Relaxed structures: Cu3Sn with Ga on 4 of 10 Sn sites

The cell and atoms relaxed within their starting symmetry. The learned potential PET-MAD chose the sites of any additives.

The crystal (Cu30Ga4Sn6), relaxed in r2SCAN:
{"group": "Amm2", "cell": {"a": 4.232, "b": 5.371, "c": 46.781}, "sites": [["Cu", "2a", 0, 0, 0.5712], ["Cu", "2a", 0, 0, 0.6762], ["Cu", "2a", 0, 0, 0.7699], ["Cu", "2a", 0, 0, 0.8633], ["Cu", "2a", 0, 0, 0.966], ["Cu", "2b", 0.5, 0, 0.0286], ["Cu", "2b", 0.5, 0, 0.1333], ["Cu", "2b", 0.5, 0, 0.237], ["Cu", "2b", 0.5, 0, 0.3303], ["Cu", "2b", 0.5, 0, 0.4245], ["Cu", "4d", 0, 0.2391, 0.0134], ["Cu", "4d", 0, 0.2431, 0.4094], ["Cu", "4d", 0, 0.2456, 0.1181], ["Cu", "4d", 0, 0.2485, 0.7231], ["Cu", "4d", 0, 0.2488, 0.8162], ["Cu", "4e", 0.5, 0.2387, 0.9815], ["Cu", "4e", 0.5, 0.2452, 0.6907], ["Cu", "4e", 0.5, 0.2457, 0.5864], ["Cu", "4e", 0.5, 0.2474, 0.3771], ["Cu", "4e", 0.5, 0.2494, 0.284], ["Ga", "2a", 0, 0, 0.2698], ["Ga", "2a", 0, 0, 0.3627], ["Ga", "2b", 0.5, 0, 0.7373], ["Ga", "2b", 0.5, 0, 0.8303], ["Sn", "2a", 0, 0, 0.066], ["Sn", "2a", 0, 0, 0.171], ["Sn", "2a", 0, 0, 0.4619], ["Sn", "2b", 0.5, 0, 0.534], ["Sn", "2b", 0.5, 0, 0.6385], ["Sn", "2b", 0.5, 0, 0.9283]]}
